Relaxed structures from a DFT study of an N vacancy near the interface of Si4O5N2 on Si(001)

They can include metastable forms and reference structures, such as a clean host or a free molecule. Learned potentials proposed many of the starting structures, and made any amorphous part.

A periodic cell (H6N21O54Si154, charge -1), relaxed in r2SCAN:
235
Lattice="11.5491 0 0 0 11.5491 0 -0.5436 -0.5228 28.8671" pbc="T T T"
O 10.901 7.37 0.146
O 3.284 11.317 0.309
O 0.379 11.351 0.296
Si 10.283 11.405 0.5
Si 2.203 3.568 0.643
Si 9.289 3.861 0.586
O 5.12 6.036 0.574
Si 4.549 7.551 0.623
Si 4.93 11.258 0.6
Si 5.208 3.299 0.817
Si 9.458 7.47 0.996
Si 2.256 7.595 1.013
Si 1.831 11.353 1.112
Si 9.554 1.791 1.802
O 5.57 8.094 1.774
Si 5.459 5.257 2.023
Si 1.784 5.529 2.016
Si 9.538 9.587 1.976
Si 5.48 1.463 2.114
Si 1.831 1.832 2.217
Si 9.356 5.539 2.232
Si 5.529 9.672 2.261
Si 1.806 9.428 2.376
Si 7.576 1.722 3.254
Si 11.349 1.857 3.402
Si 7.371 5.623 3.417
Si 11.392 5.559 3.421
Si 7.599 9.66 3.392
Si 3.64 5.565 3.498
Si 11.332 9.455 3.517
Si 3.693 1.724 3.615
Si 3.687 9.563 3.723
Si 7.488 3.655 4.723
Si 7.486 7.619 4.71
Si 7.575 -0.059 4.819
Si 11.351 7.496 4.81
Si 11.362 11.449 4.781
Si 3.696 3.685 4.904
Si 11.373 3.701 4.851
Si 3.694 7.515 4.869
Si 3.642 11.446 5.038
Si 9.403 7.531 6.133
Si 9.476 -0.108 6.188
Si 1.743 3.679 6.229
Si 5.639 3.671 6.21
Si 9.409 3.698 6.155
Si 1.732 7.532 6.184
Si 5.631 7.558 6.187
Si 1.671 11.432 6.249
Si 5.652 11.428 6.222
Si 5.646 5.624 7.55
Si 9.418 5.626 7.535
Si 1.71 9.472 7.535
Si 9.447 9.476 7.508
Si 1.726 1.778 7.61
Si 5.624 1.768 7.595
Si 9.455 1.791 7.565
Si 1.745 5.624 7.572
Si 5.614 9.482 7.554
Si 3.679 1.752 8.927
Si 7.54 1.754 8.94
Si 3.696 5.629 8.914
Si 7.535 5.625 8.944
Si 11.355 5.626 8.922
Si 3.649 9.491 8.876
Si 7.541 9.483 8.906
Si 11.36 9.479 8.905
Si 11.366 1.776 8.957
Si -0.171 -0.166 10.312
Si 3.663 -0.173 10.288
Si 7.531 -0.168 10.315
Si -0.17 3.692 10.295
Si 3.687 3.679 10.265
Si 7.533 3.677 10.27
Si -0.168 7.578 10.274
Si 3.664 7.588 10.259
Si 7.54 7.575 10.278
Si 9.443 3.647 11.622
Si 1.773 3.659 11.643
Si 5.611 3.681 11.62
Si 5.594 7.644 11.609
Si 9.469 7.596 11.632
Si 1.766 -0.18 11.692
Si 5.576 -0.174 11.661
Si 9.459 -0.165 11.684
Si 1.753 7.548 11.663
Si 9.497 5.611 12.86
Si 5.566 5.681 12.853
Si 5.572 1.754 13.002
Si 9.446 1.756 13.049
Si 1.762 5.58 12.984
Si 1.754 1.75 13.06
Si 1.806 9.451 13.087
Si 5.625 9.505 13.109
Si 9.459 9.482 13.079
Si 7.537 5.774 14.069
Si -0.205 5.454 14.283
Si 3.722 5.647 14.306
Si -0.182 1.711 14.432
Si 7.48 1.729 14.373
Si 3.694 1.792 14.429
Si -0.148 9.401 14.415
Si 3.724 9.422 14.524
Si 7.564 9.598 14.517
Si 7.351 3.852 15.307
Si -0.091 7.368 15.589
Si 7.55 7.537 15.635
Si 3.645 3.779 15.747
Si -0.184 -0.232 15.794
Si 3.753 -0.129 15.799
Si -0.238 3.601 15.844
Si 3.742 7.433 15.87
Si 7.608 -0.021 16.027
Si 9.096 3.844 16.765
Si 5.641 4.426 16.821
Si 9.52 7.079 16.824
Si 1.764 0.164 16.988
H 1.759 1.664 16.965
Si 1.735 6.79 16.96
Si 5.772 6.78 16.965
Si 1.743 4.35 17.059
Si 5.584 -0.087 17.319
Si 9.651 -0.068 17.436
N 9.305 5.414 17.43
O 8.345 2.735 17.802
O 5.342 10.065 18.201
O 1.425 7.62 18.337
O 9.343 10.123 18.266
N 5.689 1.301 18.434
O 6.071 3.914 18.356
O 6.322 6.965 18.504
N 9.819 7.591 18.481
O 10.187 0.961 18.619
Si 6.935 2.562 18.62
O 1.97 3.698 18.553
Si 9.717 5.957 18.983
Si 1.869 0.021 19.312
Si 2.628 7.12 19.436
Si 9.39 8.957 19.388
O 11.086 5.279 19.51
N 3.568 -0.125 19.592
O 3.377 8.647 19.636
Si 4.39 9.875 19.554
Si 4.556 1.281 19.781
N 1.04 1.489 19.894
Si 7.151 7.042 19.891
Si 1.912 2.987 20.011
N 7.829 8.636 20.031
Si 10.893 1.113 20.113
O 7.419 2.285 20.134
N 8.472 5.882 20.138
O 1.123 10.346 20.086
N 3.493 2.491 20.54
O 1.534 6.698 20.735
O 10.334 9.381 20.678
O 7.607 -0.325 20.837
O 5.431 9.718 20.799
Si 0.445 5.507 20.854
H 6.15 6.838 20.94
O 10.122 2.239 21.01
O 1.219 4.056 21.056
Si 7.027 9.721 21.064
Si -0.173 10.591 21.061
N 5.365 1.118 21.344
Si 7.04 1.151 21.254
Si 9.005 5.585 21.734
Si 3.873 1.601 22.047
N 10.732 5.806 22.043
H 2.893 0.515 22.084
O 8.631 4.083 22.208
Si 9.219 2.588 22.318
O 7.93 1.613 22.526
O 8.092 6.621 22.596
O 7.319 9.231 22.601
O 0.38 10.697 22.618
Si 7.224 7.778 23.307
O 5.634 7.398 23.355
O 3.947 2.067 23.617
O 10.122 2.418 23.635
H 1.475 5.044 23.666
Si 10.942 6.143 23.714
O 10.73 7.738 24.028
Si 0.947 10.987 24.136
O 2.469 -0.006 24.349
N 0.842 5.463 24.334
O 3.215 8.079 24.289
H 7.08 4.367 24.356
O 9.657 5.514 24.503
Si 4.69 7.504 24.662
O 0.042 0.599 24.804
Si 3.558 1.08 24.887
N 7.811 7.74 24.922
Si 10.438 1.695 25.032
N 0.849 9.496 24.989
N 7.11 4.948 25.183
Si 8.382 6.087 25.323
Si 10.875 8.774 25.269
O 4.878 0.29 25.407
O 4.592 6.025 25.364
O 9.762 9.939 25.393
Si 2.171 8.537 25.465
O 9.157 0.939 25.673
N 5.344 8.62 25.799
O 10.892 2.852 26.045
Si 1.348 5.595 25.974
Si 7.024 8.829 26.02
N 7.239 10.552 26.008
O 3.015 2.002 26.106
Si 5.728 5.154 26.164
O 1.811 7.131 26.202
Si 8.867 11.005 26.244
O 2.484 4.53 26.432
Si 5.899 -0.075 26.63
O 2.925 9.441 26.567
O 10.872 7.958 26.67
N 5.096 3.682 26.791
Si 3.398 3.316 27.009
N 0.003 5.316 27.017
N 8.861 6.185 26.951
Si 4.398 9.121 27.128
O 6.462 1.294 27.293
Si -0.405 3.687 27.387
O 6.279 6.045 27.421
Si 10.45 6.572 27.41
O 7.414 8.396 27.547
O 9.195 10.95 27.838
Si 6.086 2.759 27.913
Si 7.609 6.816 27.946
N 5.062 10.543 27.854
O 0.737 2.872 28.18
O 4.284 7.906 28.175
O 7.469 3.426 28.427
O 9.939 3.705 28.435
H 1.201 7.321 28.523
N 3.199 2.99 28.724

A periodic cell (H6N21O54Si154, charge -1), relaxed in r2SCAN:
235
Lattice="11.5491 0 0 0 11.5491 0 -0.5436 -0.5228 28.8671" pbc="T T T"
O 10.934 7.331 0.156
O 0.402 11.342 0.305
O 3.309 11.317 0.327
Si 9.325 3.851 0.541
Si 10.308 11.412 0.509
Si 2.192 3.568 0.62
O 5.15 6.038 0.577
Si 4.575 7.551 0.633
Si 4.955 11.267 0.616
Si 5.199 3.297 0.815
Si 9.49 7.46 1.002
Si 2.278 7.59 1.009
Si 1.852 11.349 1.122
Si 9.571 1.794 1.8
O 5.575 8.084 1.807
Si 5.478 5.248 2.021
Si 1.799 5.524 2.009
Si 9.563 9.58 1.974
Si 5.49 1.47 2.123
Si 1.841 1.835 2.212
Si 9.403 5.517 2.21
Si 5.548 9.669 2.273
Si 1.825 9.419 2.38
Si 7.59 1.717 3.253
Si 11.362 1.853 3.403
Si 7.406 5.598 3.397
Si 11.416 5.551 3.424
Si 7.623 9.645 3.392
Si 3.656 5.556 3.495
Si 11.349 9.446 3.521
Si 3.699 1.722 3.618
Si 3.703 9.556 3.731
Si 7.502 3.644 4.724
Si 7.506 7.596 4.7
Si 7.588 -0.071 4.815
Si 11.363 7.485 4.815
Si 11.373 11.441 4.781
Si 3.705 3.68 4.907
Si 11.386 3.693 4.855
Si 3.705 7.503 4.871
Si 3.647 11.44 5.04
Si 9.412 7.512 6.137
Si 1.753 3.668 6.234
Si 5.649 3.659 6.21
Si 9.42 3.685 6.157
Si 1.742 7.518 6.189
Si 5.648 7.537 6.184
Si 5.661 11.413 6.218
Si 9.484 11.429 6.187
Si 1.677 11.42 6.252
Si 9.42 5.606 7.544
Si 1.713 9.459 7.538
Si 9.449 9.462 7.505
Si 1.731 1.764 7.612
Si 5.631 1.751 7.592
Si 9.462 1.776 7.566
Si 1.748 5.609 7.58
Si 5.654 5.607 7.556
Si 5.621 9.464 7.552
Si 3.685 1.73 8.924
Si 7.545 1.734 8.939
Si 3.7 5.611 8.918
Si 11.356 5.605 8.929
Si 3.652 9.472 8.877
Si 7.546 9.466 8.909
Si 11.357 9.464 8.905
Si 11.37 1.758 8.958
Si 7.536 5.598 8.959
Si -0.176 -0.183 10.315
Si 7.533 -0.183 10.319
Si 7.529 3.642 10.287
Si -0.169 3.668 10.302
Si 3.688 3.655 10.263
Si -0.18 7.561 10.272
Si 3.657 7.569 10.263
Si 7.539 7.557 10.283
Si 3.662 11.357 10.292
Si 1.779 3.629 11.644
Si 5.597 3.633 11.634
Si 9.446 3.607 11.633
Si 5.589 7.627 11.608
Si 9.466 7.573 11.644
Si 1.759 -0.201 11.694
Si 5.576 -0.197 11.662
Si 9.457 -0.178 11.694
Si 1.733 7.528 11.66
Si 5.566 5.651 12.83
Si 9.496 5.574 12.861
Si 5.549 1.705 13.035
Si 1.745 5.555 12.974
Si 1.747 1.725 13.07
Si 9.449 1.73 13.086
Si 1.783 9.429 13.086
Si 5.616 9.487 13.112
Si 9.446 9.468 13.083
Si 7.53 5.733 14.059
Si -0.216 5.38 14.293
Si 3.72 5.623 14.265
Si 7.465 1.715 14.392
Si -0.168 9.409 14.425
Si -0.166 1.689 14.473
Si 3.657 1.711 14.473
Si 3.703 9.413 14.514
Si 7.551 9.592 14.524
Si 7.311 3.839 15.333
Si -0.109 7.337 15.531
Si 7.57 7.509 15.602
Si 3.601 3.749 15.682
Si -0.196 -0.239 15.845
Si 3.795 7.42 15.827
Si 3.65 -0.214 15.891
Si -0.293 3.549 15.925
Si 7.571 -0.028 16.04
Si 5.55 4.431 16.793
Si 1.757 6.73 16.804
Si 9.527 7.026 16.809
Si 8.994 3.799 16.862
Si 1.75 4.313 17.038
Si 5.834 6.783 16.982
Si 1.679 -0.113 17.222
Si 5.541 -0.149 17.321
Si 9.603 -0.006 17.441
N 9.313 5.379 17.476
H 1.744 1.331 17.603
O 8.105 2.763 17.869
O 5.458 9.964 18.18
O 5.81 3.875 18.335
O 1.563 7.406 18.267
O 9.445 10.163 18.272
N 9.858 7.599 18.427
O 9.99 1.119 18.547
N 5.502 1.199 18.465
O 6.43 7.015 18.507
O 2.209 3.946 18.561
Si 6.675 2.543 18.66
Si 9.778 5.98 18.998
Si 9.55 8.981 19.364
Si 1.812 10.522 19.443
O -0.341 5.44 19.514
O 3.728 8.269 19.546
Si 4.571 9.676 19.542
Si 2.072 8.136 19.605
N 3.509 11.045 19.654
Si 4.328 1.057 19.802
N 0.621 2.133 19.801
Si 7.267 7.118 19.906
Si 10.673 1.583 20.007
Si 1.844 3.174 19.988
N 8.013 8.697 20.091
O 7.059 2.375 20.204
N 8.547 5.923 20.162
N 3.329 2.344 20.502
O 10.716 9.293 20.492
O 1.437 7.12 20.764
O 5.575 9.557 20.796
O 7.537 -0.222 20.858
O 9.667 2.575 20.852
Si 0.525 5.735 20.868
H 6.249 6.925 20.936
O 10.575 0.252 20.977
O 1.531 4.465 21.049
Si 0.077 10.591 21.029
Si 7.152 9.774 21.099
Si 6.824 1.187 21.304
N 5.16 0.931 21.376
Si 9.032 5.661 21.78
Si 3.698 1.546 22.045
H 2.66 0.522 22.145
N 10.771 5.864 22.055
Si 8.988 2.712 22.306
O 8.498 4.255 22.381
O 7.675 1.764 22.561
O 8.177 6.783 22.585
O 0.686 10.502 22.56
O 7.415 9.342 22.657
Si 7.286 7.88 23.341
O 5.692 7.496 23.368
O 10.001 2.409 23.532
O 3.875 2.06 23.599
H 1.411 4.923 23.672
Si 10.978 6.182 23.728
O 10.785 7.773 24.055
Si 1.029 10.95 24.102
H 7.101 4.44 24.324
N 0.883 5.494 24.32
O 3.251 8.122 24.314
O 2.525 -0.045 24.433
O 9.687 5.564 24.514
O 0.036 0.594 24.557
Si 4.734 7.553 24.671
Si 3.586 1.09 24.903
Si 10.456 1.694 24.895
N 7.853 7.784 24.958
N 0.879 9.52 25.049
N 7.135 4.983 25.177
Si 8.405 6.12 25.333
Si 10.912 8.79 25.312
O 4.934 0.343 25.417
O 4.629 6.063 25.352
O 9.796 9.949 25.43
Si 2.201 8.55 25.498
O 9.229 0.951 25.657
N 5.383 8.653 25.826
O 11.01 2.831 25.906
Si 1.37 5.6 25.963
N 7.278 10.583 26.036
O 3.044 2.012 26.122
Si 7.062 8.862 26.059
Si 5.753 5.182 26.159
O 1.827 7.134 26.209
Si 8.909 11.036 26.254
O 2.508 4.541 26.421
Si 5.937 -0.041 26.647
O 2.953 9.434 26.617
O 10.897 7.952 26.7
N 5.115 3.712 26.794
Si 3.419 3.333 27.008
N 0.014 5.291 26.993
N 8.878 6.191 26.964
Si 4.437 9.141 27.156
O 6.506 1.327 27.314
Si -0.389 3.64 27.291
O 6.298 6.069 27.421
Si 10.474 6.553 27.415
O 7.445 8.415 27.583
Si 6.089 2.785 27.923
N 5.092 10.573 27.87
O 9.225 10.995 27.851
Si 7.631 6.826 27.959
O 0.732 2.859 28.153
O 4.34 7.927 28.207
O 9.894 3.585 28.269
O 7.435 3.48 28.488
H 1.222 7.317 28.52
N 3.196 3.005 28.721

A periodic cell (H6N21O54Si154, net moment 1 μB), relaxed in r2SCAN:
235
Lattice="11.5491 0 0 0 11.5491 0 -0.5436 -0.5228 28.8671" pbc="T T T"
O 10.898 7.371 0.162
O 3.282 11.317 0.307
O 0.377 11.351 0.294
Si 10.283 11.408 0.499
Si 2.196 3.566 0.647
Si 9.282 3.863 0.588
O 5.119 6.035 0.572
Si 4.549 7.55 0.622
Si 4.927 11.26 0.601
Si 5.2 3.298 0.819
Si 9.453 7.473 1.008
Si 2.256 7.593 1.011
Si 1.829 11.352 1.11
Si 9.552 1.792 1.801
O 5.575 8.094 1.768
Si 5.457 5.256 2.021
Si 1.782 5.529 2.015
Si 9.537 9.591 1.978
Si 5.479 1.463 2.115
Si 1.83 1.83 2.218
Si 9.354 5.538 2.235
Si 5.53 9.671 2.258
Si 1.804 9.427 2.373
Si 7.575 1.721 3.252
Si 11.347 1.856 3.401
Si 7.368 5.621 3.416
Si 11.391 5.558 3.419
Si 7.598 9.66 3.391
Si 3.639 5.563 3.496
Si 11.332 9.455 3.515
Si 3.693 1.723 3.614
Si 3.687 9.561 3.718
Si 7.489 3.653 4.721
Si 7.487 7.618 4.706
Si 7.577 -0.06 4.817
Si 11.375 3.699 4.848
Si 11.353 7.495 4.806
Si 11.364 11.448 4.778
Si 3.698 3.684 4.901
Si 3.695 7.513 4.864
Si 3.644 11.443 5.035
Si 9.405 7.529 6.127
Si 9.478 -0.111 6.184
Si 1.746 3.677 6.225
Si 5.641 3.668 6.207
Si 9.411 3.696 6.15
Si 1.734 7.53 6.178
Si 5.633 7.556 6.182
Si 1.673 11.43 6.244
Si 5.654 11.425 6.218
Si 5.651 5.622 7.543
Si 9.423 5.624 7.528
Si 1.715 9.469 7.528
Si 5.619 9.479 7.548
Si 9.451 9.472 7.5
Si 1.732 1.776 7.604
Si 5.629 1.765 7.59
Si 9.46 1.788 7.559
Si 1.749 5.622 7.567
Si 3.685 1.749 8.919
Si 7.547 1.75 8.934
Si 11.371 1.772 8.95
Si 3.702 5.626 8.906
Si 7.54 5.623 8.936
Si 11.36 5.623 8.915
Si 3.653 9.488 8.868
Si 7.546 9.478 8.898
Si 11.364 9.475 8.897
Si 3.671 7.584 10.25
Si -0.164 -0.171 10.303
Si 3.672 -0.177 10.28
Si 7.54 -0.174 10.306
Si -0.164 3.688 10.286
Si 3.695 3.676 10.256
Si 7.54 3.675 10.262
Si -0.162 7.575 10.266
Si 7.547 7.572 10.271
Si 5.587 -0.18 11.649
Si 9.45 3.641 11.613
Si 1.781 3.652 11.631
Si 5.62 3.676 11.61
Si 5.6 7.641 11.6
Si 9.477 7.594 11.624
Si 1.775 -0.183 11.68
Si 9.468 -0.171 11.675
Si 1.76 7.544 11.652
Si 9.505 5.607 12.849
Si 5.579 5.676 12.841
Si 1.763 1.744 13.047
Si 5.588 1.746 12.987
Si 9.45 1.749 13.039
Si 1.773 5.574 12.969
Si 1.816 9.448 13.074
Si 5.638 9.501 13.099
Si 9.467 9.478 13.074
Si 7.549 5.769 14.061
Si -0.194 5.443 14.269
Si 3.735 5.626 14.29
Si -0.176 1.701 14.414
Si 7.488 1.722 14.368
Si 3.709 1.774 14.405
Si -0.133 9.412 14.405
Si 3.735 9.428 14.509
Si 7.574 9.6 14.513
Si 7.368 3.847 15.3
Si -0.09 7.37 15.568
Si 7.577 7.537 15.625
Si 3.665 3.748 15.727
Si -0.182 -0.227 15.794
Si 3.761 -0.132 15.793
Si -0.247 3.586 15.825
Si 3.777 7.431 15.836
Si 7.61 -0.024 16.028
Si 9.1 3.847 16.775
Si 5.656 4.412 16.809
Si 9.539 7.076 16.834
Si 1.754 6.729 16.859
Si 1.771 0.181 16.975
H 1.776 1.683 16.96
Si 1.748 4.287 17.015
Si 5.808 6.768 16.951
Si 5.582 -0.087 17.317
Si 9.65 -0.061 17.434
N 9.326 5.415 17.447
O 8.349 2.74 17.809
O 5.316 10.063 18.21
O 9.348 10.127 18.262
N 5.687 1.3 18.434
O 6.071 3.911 18.353
O 1.573 7.389 18.357
O 6.288 6.955 18.517
N 9.848 7.6 18.491
O 10.186 0.969 18.618
Si 6.937 2.561 18.622
O 2.003 3.79 18.574
Si 9.728 5.966 18.999
Si 1.862 0.051 19.298
Si 9.39 8.967 19.389
O 11.112 5.316 19.532
N 3.559 -0.109 19.605
Si 4.397 9.918 19.578
Si 2.545 7.255 19.653
O 3.354 8.681 19.702
Si 4.559 1.298 19.784
N 1.038 1.525 19.873
Si 7.149 7.042 19.892
Si 1.924 3.012 20.007
N 7.826 8.637 20.022
Si 10.889 1.139 20.108
O 7.417 2.284 20.136
N 8.475 5.887 20.142
O 1.11 10.366 20.061
N 3.5 2.512 20.536
O 10.336 9.399 20.676
O 7.598 -0.325 20.828
O 1.505 6.736 20.841
O 5.43 9.712 20.809
Si 0.416 5.498 20.909
H 6.148 6.838 20.942
O 10.124 2.265 21.007
O 1.243 4.082 21.07
Si 7.033 9.719 21.07
Si -0.177 10.617 21.061
N 5.362 1.124 21.344
Si 7.039 1.15 21.257
Si 8.982 5.584 21.75
H 2.878 0.543 22.074
Si 3.873 1.616 22.054
N 10.711 5.795 22.069
O 8.606 4.081 22.205
Si 9.214 2.594 22.323
O 7.938 1.603 22.523
O 8.074 6.634 22.587
O 7.324 9.233 22.601
O 0.392 10.711 22.606
Si 7.215 7.785 23.321
O 5.625 7.409 23.354
O 3.947 2.077 23.619
O 10.124 2.434 23.634
Si 10.928 6.131 23.745
H 1.199 4.667 23.791
O 10.753 7.721 24.065
Si 0.946 11 24.137
O 2.47 0.004 24.337
N 0.839 5.446 24.328
O 3.215 8.096 24.277
H 7.076 4.355 24.381
O 9.62 5.506 24.493
Si 4.684 7.512 24.666
O 0.042 0.617 24.79
Si 3.557 1.085 24.892
N 7.806 7.744 24.928
Si 10.436 1.708 25.035
N 0.843 9.511 24.984
N 7.094 4.955 25.193
Si 8.366 6.089 25.34
Si 10.877 8.782 25.293
O 4.877 0.294 25.403
O 4.581 6.037 25.371
O 9.76 9.945 25.39
Si 2.166 8.546 25.451
O 9.158 0.946 25.67
N 5.34 8.628 25.799
O 10.896 2.871 26.037
Si 1.34 5.591 25.974
Si 7.019 8.836 26.029
N 7.237 10.558 26.008
O 3.008 2.006 26.104
Si 5.713 5.162 26.175
O 1.776 7.136 26.159
Si 8.865 11.011 26.246
O 2.474 4.527 26.429
Si 5.896 -0.07 26.632
O 2.916 9.437 26.566
O 10.867 7.979 26.698
N 5.086 3.688 26.796
Si 3.39 3.318 27.015
N 0.003 5.324 27.033
N 8.861 6.195 26.959
Si 4.391 9.125 27.13
O 6.457 1.301 27.29
Si -0.409 3.694 27.394
O 6.275 6.055 27.425
Si 10.45 6.582 27.426
O 7.41 8.403 27.553
O 9.196 10.957 27.836
Si 6.078 2.763 27.917
N 5.056 10.547 27.851
Si 7.605 6.824 27.957
O 0.729 2.871 28.182
O 4.276 7.906 28.171
O 7.459 3.432 28.432
O 9.927 3.703 28.43
H 1.206 7.318 28.518
N 3.191 2.988 28.726

A periodic cell (H6N21O54Si154, net moment 1 μB), relaxed in r2SCAN:
235
Lattice="11.5491 0 0 0 11.5491 0 -0.5436 -0.5228 28.8671" pbc="T T T"
O 10.923 7.299 0.147
O 3.307 11.328 0.318
O 0.405 11.359 0.3
Si 9.312 3.831 0.528
Si 10.311 11.41 0.509
O 5.143 6.028 0.585
Si 4.574 7.543 0.644
Si 4.95 11.255 0.617
Si 2.193 3.569 0.683
Si 5.183 3.279 0.833
Si 9.483 7.454 0.997
Si 2.276 7.596 1.013
Si 1.853 11.36 1.12
Si 9.569 1.791 1.801
O 5.563 8.078 1.825
Si 5.476 5.241 2.027
Si 1.804 5.54 2.034
Si 9.565 9.58 1.966
Si 5.488 1.454 2.138
Si 1.844 1.829 2.245
Si 9.41 5.508 2.196
Si 5.542 9.668 2.276
Si 1.824 9.432 2.377
Si 7.59 1.725 3.255
Si 11.354 1.862 3.411
Si 7.412 5.602 3.388
Si 11.412 5.566 3.429
Si 7.623 9.658 3.384
Si 3.663 5.571 3.507
Si 11.348 9.463 3.518
Si 3.704 1.725 3.638
Si 3.697 9.575 3.733
Si 7.502 3.656 4.722
Si 7.508 7.61 4.685
Si 7.587 -0.06 4.814
Si 11.358 7.506 4.812
Si 11.364 11.456 4.788
Si 3.703 3.693 4.912
Si 11.381 3.708 4.857
Si 3.703 7.525 4.87
Si 3.646 11.451 5.056
Si 9.407 7.544 6.13
Si 5.664 -0.112 6.222
Si 9.477 -0.096 6.196
Si 1.748 3.692 6.233
Si 5.649 3.682 6.206
Si 9.415 3.709 6.157
Si 1.738 7.546 6.183
Si 5.649 7.568 6.169
Si 1.669 -0.104 6.257
Si 5.648 5.641 7.533
Si 9.416 5.641 7.53
Si 1.707 9.484 7.537
Si 5.622 9.49 7.546
Si 9.441 9.488 7.51
Si 1.725 1.794 7.615
Si 5.63 1.782 7.592
Si 9.452 1.807 7.572
Si 1.743 5.64 7.57
Si 3.683 1.773 8.922
Si 7.526 5.648 8.93
Si 11.35 5.649 8.915
Si 3.7 5.653 8.898
Si 3.651 9.508 8.867
Si 7.535 9.503 8.912
Si 11.354 9.498 8.905
Si 7.535 1.781 8.95
Si 11.363 1.799 8.96
Si 3.686 3.71 10.25
Si 3.66 7.605 10.248
Si 3.66 -0.153 10.279
Si -0.181 -0.144 10.311
Si 7.518 -0.144 10.321
Si -0.181 3.722 10.291
Si 7.511 3.717 10.271
Si -0.18 7.598 10.271
Si 7.524 7.588 10.272
Si 1.773 3.703 11.622
Si 5.589 3.722 11.63
Si 9.424 3.692 11.61
Si 1.746 7.572 11.648
Si 9.45 7.612 11.621
Si 5.579 7.665 11.607
Si 1.762 -0.15 11.68
Si 5.559 -0.146 11.667
Si 9.448 -0.134 11.683
Si 9.488 5.644 12.873
Si 5.533 5.72 12.878
Si 1.743 1.799 13.025
Si 5.545 1.79 13.002
Si 9.4 1.807 13.027
Si 1.754 5.615 12.981
Si 1.802 9.475 13.065
Si 5.609 9.523 13.106
Si 9.431 9.497 13.057
Si 7.519 5.795 14.071
Si -0.203 5.49 14.296
Si 3.683 5.708 14.346
Si -0.21 1.805 14.36
Si 7.446 1.76 14.379
Si 3.658 1.853 14.424
Si -0.165 9.424 14.361
Si 3.708 9.457 14.522
Si 7.545 9.629 14.512
Si 7.315 3.881 15.32
Si -0.251 -0.158 15.633
Si -0.089 7.417 15.594
Si 7.549 7.566 15.622
Si 3.732 -0.084 15.769
Si 3.599 3.83 15.768
Si -0.276 3.635 15.859
Si 3.725 7.502 15.934
Si 7.563 0.003 16.032
Si 1.679 0.17 16.819
Si 9.046 3.862 16.794
Si 5.604 4.466 16.834
Si 9.516 7.091 16.811
Si 5.797 6.829 16.983
Si 1.692 6.875 17.045
Si 1.698 4.385 17.103
H 1.711 1.619 17.185
Si 5.521 -0.062 17.331
Si 9.65 -0.02 17.348
N 9.306 5.434 17.444
O 8.265 2.776 17.837
O 5.217 10.085 18.203
O 9.414 10.17 18.198
O 1.371 10.871 18.206
O 5.985 3.931 18.374
O 10.181 1.062 18.493
N 5.614 1.3 18.478
O 6.34 7.042 18.527
O 1.414 7.621 18.485
N 9.86 7.619 18.454
O 1.98 3.794 18.623
Si 6.854 2.586 18.652
Si 9.739 5.995 18.984
Si 9.5 9.024 19.336
O 11.121 5.334 19.523
Si 4.363 9.905 19.609
Si 1.726 -0.075 19.697
N 3.482 -0.138 19.698
Si 4.495 1.268 19.838
O 3.369 8.627 19.791
N 1.009 1.524 19.898
Si 7.221 7.135 19.89
Si 10.854 1.166 19.996
Si 1.904 3.002 20.044
Si 1.833 8.033 20.006
N 7.949 8.717 20.033
N 8.497 5.935 20.137
O 7.329 2.33 20.171
O 10.595 9.437 20.5
N 3.468 2.505 20.588
O 1.582 6.624 20.846
O 5.481 9.707 20.768
O 7.596 -0.271 20.851
Si 0.422 5.471 20.912
H 6.22 6.979 20.947
Si 0.598 9.864 20.947
O 10.068 2.216 20.97
O 1.19 4.037 21.113
Si 7.079 9.757 21.067
Si 6.995 1.182 21.292
N 5.319 1.104 21.397
Si 8.992 5.601 21.739
H 2.814 0.585 22.138
Si 3.846 1.628 22.11
N 10.717 5.809 22.06
O 8.625 4.091 22.168
Si 9.203 2.594 22.307
O 0.776 10.345 22.529
O 7.9 1.647 22.55
O 8.083 6.633 22.595
O 7.336 9.24 22.598
Si 7.225 7.791 23.319
O 5.636 7.415 23.365
O 10.131 2.454 23.607
O 3.935 2.069 23.677
H 1.244 4.7 23.746
Si 10.939 6.125 23.738
O 10.771 7.719 24.048
Si 1.072 10.851 24.07
N 0.849 5.438 24.315
O 3.228 8.077 24.321
O 2.549 -0.081 24.395
H 7.067 4.344 24.373
O 0.046 0.492 24.458
O 9.634 5.5 24.492
Si 4.707 7.507 24.687
Si 3.594 1.044 24.939
Si 10.542 1.623 24.925
N 7.822 7.737 24.926
N 0.88 9.459 25.054
N 7.097 4.939 25.189
Si 8.369 6.075 25.331
Si 10.907 8.738 25.311
O 4.945 0.296 25.422
O 4.596 6.029 25.386
O 9.79 9.892 25.43
Si 2.192 8.485 25.522
O 9.281 0.9 25.639
N 5.371 8.629 25.812
O -0.403 2.708 25.954
Si 1.343 5.533 25.965
Si 7.054 8.834 26.033
N 7.284 10.557 26.023
O 3.031 1.935 26.166
Si 5.723 5.144 26.184
O 1.812 7.062 26.206
Si 8.919 10.996 26.253
O 2.47 4.456 26.401
O 2.942 9.375 26.635
Si 5.95 -0.071 26.659
O 10.9 7.89 26.687
N 5.088 3.67 26.807
Si 3.397 3.282 27.031
N -0.01 5.229 26.998
N 8.86 6.16 26.953
Si 4.44 9.113 27.159
O 6.511 1.304 27.318
Si -0.386 3.576 27.319
O 6.286 6.041 27.427
Si 10.458 6.5 27.412
O 7.442 8.388 27.554
O 9.227 10.972 27.847
Si 6.069 2.752 27.942
N 5.092 10.548 27.869
Si 7.62 6.805 27.956
O 9.822 3.505 28.184
O 4.365 7.901 28.211
O 0.69 2.838 28.257
O 7.393 3.474 28.523
H 1.211 7.31 28.524
N 3.177 2.991 28.744
